Relaxed structures: BeY3PS4

Biaxial strain was applied to BeY3PS4 in the (001) plane. Positive strain is tensile. Indices refer to the conventional cell of the ordered crystal (P-43m). The atoms and the rest of the lattice relaxed, so that the only stress is the imposed one.

BeY3PS4 (P-43m), -1.5% biaxial strain in the (001) plane, relaxed in PBE (GPAW):
{"group": "P-42m", "cell": {"a": 5.784, "c": 5.975}, "sites": [["Be", "1b", 0.5, 0.5, 0.5], ["P", "1a", 0, 0, 0], ["S", "4n", 0.2978, 0.2978, 0.7025], ["Y", "1c", 0, 0, 0.5], ["Y", "2e", 0, 0.5, 0]]}

BeY3PS4 (P-43m), -3% biaxial strain in the (001) plane, relaxed in PBE (GPAW):
{"group": "P-42m", "cell": {"a": 5.696, "c": 6.083}, "sites": [["Be", "1b", 0.5, 0.5, 0.5], ["P", "1a", 0, 0, 0], ["S", "4n", 0.2979, 0.2979, 0.7027], ["Y", "1c", 0, 0, 0.5], ["Y", "2e", 0, 0.5, 0]]}

BeY3PS4 (P-43m), -4.5% biaxial strain in the (001) plane, relaxed in PBE (GPAW):
{"group": "P-42m", "cell": {"a": 5.608, "c": 6.195}, "sites": [["Be", "1b", 0.5, 0.5, 0.5], ["P", "1a", 0, 0, 0], ["S", "4n", 0.298, 0.298, 0.7031], ["Y", "1c", 0, 0, 0.5], ["Y", "2e", 0, 0.5, 0]]}

BeY3PS4 (P-43m), -4.5% biaxial strain in the (001) plane, other dimensions held, relaxed in PBE (GPAW):
{"group": "P-42m", "cell": {"a": 5.608, "c": 5.872}, "sites": [["Be", "1b", 0.5, 0.5, 0.5], ["P", "1a", 0, 0, 0], ["S", "4n", 0.2981, 0.2981, 0.7029], ["Y", "1c", 0, 0, 0.5], ["Y", "2e", 0, 0.5, 0]]}
